Relaxed structures: Fr3RbAg4

In Fr3RbAg4, a fraction x of the Ag atoms was replaced by Cu. Every composition used one cell of 16 atoms with 8 of these sites, and the atoms and the lattice relaxed.

Fr3RbAg4 (Pmmm), relaxed in r2SCAN:
{"group": "Pmmm", "cell": {"a": 4.44, "b": 6.288, "c": 12.549}, "sites": [["Ag", "1f", 0.5, 0.5, 0], ["Ag", "1h", 0.5, 0.5, 0.5], ["Ag", "2s", 0.5, 0, 0.2626], ["Fr", "1a", 0, 0, 0], ["Fr", "2r", 0, 0.5, 0.2517], ["Rb", "1c", 0, 0, 0.5]]}

Fr3RbCuAg3 (Fmmm), relaxed in PBEsol:
{"group": "Fmmm", "cell": {"a": 8.562, "b": 12.073, "c": 24.208}, "sites": [["Ag", "8c", 0, 0.25, 0.25], ["Ag", "8h", 0, 0.2467, 0], ["Ag", "8i", 0, 0, 0.1297], ["Cu", "8i", 0, 0, 0.3704], ["Fr", "8g", 0.2442, 0, 0.5], ["Fr", "16j", 0.25, 0.25, 0.1256], ["Rb", "8d", 0.25, 0, 0.25]]}

Fr3RbCuAg3 (Fmmm), relaxed in HSE06:
{"group": "Fmmm", "cell": {"a": 9.061, "b": 12.831, "c": 25.662}, "sites": [["Ag", "8c", 0, 0.25, 0.25], ["Ag", "8h", 0, 0.246, 0], ["Ag", "8i", 0, 0, 0.1303], ["Cu", "8i", 0, 0, 0.3676], ["Fr", "8g", 0.2448, 0, 0.5], ["Fr", "16j", 0.25, 0.25, 0.1263], ["Rb", "8d", 0.25, 0, 0.25]]}

Fr6Rb2Cu5Ag3 (Fmmm), relaxed in PBEsol:
{"group": "Fmmm", "cell": {"a": 8.441, "b": 11.881, "c": 23.93}, "sites": [["Ag", "4a", 0, 0, 0], ["Ag", "8i", 0, 0, 0.2493], ["Cu", "4b", 0, 0, 0.5], ["Cu", "16m", 0, 0.248, 0.1293], ["Fr", "8e", 0.25, 0.25, 0], ["Fr", "16n", 0.2463, 0, 0.3759], ["Rb", "8f", 0.25, 0.25, 0.25]]}

Fr6Rb2Cu5Ag3 (Fmmm), relaxed in HSE06:
{"group": "Fmmm", "cell": {"a": 8.973, "b": 12.649, "c": 25.424}, "sites": [["Ag", "4a", 0, 0, 0], ["Ag", "8i", 0, 0, 0.2477], ["Cu", "4b", 0, 0, 0.5], ["Cu", "16m", 0, 0.2454, 0.1313], ["Fr", "8e", 0.25, 0.25, 0], ["Fr", "16n", 0.2453, 0, 0.3747], ["Rb", "8f", 0.25, 0.25, 0.25]]}

Fr3RbCu3Ag (Fmmm), relaxed in PBEsol:
{"group": "Fmmm", "cell": {"a": 8.408, "b": 11.906, "c": 23.661}, "sites": [["Ag", "8i", 0, 0, 0.1294], ["Cu", "8c", 0, 0.25, 0.25], ["Cu", "8h", 0, 0.2467, 0], ["Cu", "8i", 0, 0, 0.3705], ["Fr", "8g", 0.2439, 0, 0.5], ["Fr", "16j", 0.25, 0.25, 0.1257], ["Rb", "8d", 0.25, 0, 0.25]]}

Fr3RbCu3Ag (Fmmm), relaxed in HSE06:
{"group": "Fmmm", "cell": {"a": 8.939, "b": 12.69, "c": 25.207}, "sites": [["Ag", "8i", 0, 0, 0.1303], ["Cu", "8c", 0, 0.25, 0.25], ["Cu", "8h", 0, 0.2459, 0], ["Cu", "8i", 0, 0, 0.3681], ["Fr", "8g", 0.2449, 0, 0.5], ["Fr", "16j", 0.25, 0.25, 0.1265], ["Rb", "8d", 0.25, 0, 0.25]]}

Fr3RbCu4 (Pmmm), relaxed in r2SCAN:
{"group": "Pmmm", "cell": {"a": 4.31, "b": 6.103, "c": 12.176}, "sites": [["Cu", "1f", 0.5, 0.5, 0], ["Cu", "1h", 0.5, 0.5, 0.5], ["Cu", "2s", 0.5, 0, 0.261], ["Fr", "1a", 0, 0, 0], ["Fr", "2r", 0, 0.5, 0.2522], ["Rb", "1c", 0, 0, 0.5]]}

Fr3RbCu4 (Pmmm), relaxed in HSE06:
{"group": "Pmmm", "cell": {"a": 4.436, "b": 6.277, "c": 12.526}, "sites": [["Cu", "1f", 0.5, 0.5, 0], ["Cu", "1h", 0.5, 0.5, 0.5], ["Cu", "2s", 0.5, 0, 0.2616], ["Fr", "1a", 0, 0, 0], ["Fr", "2r", 0, 0.5, 0.253], ["Rb", "1c", 0, 0, 0.5]]}
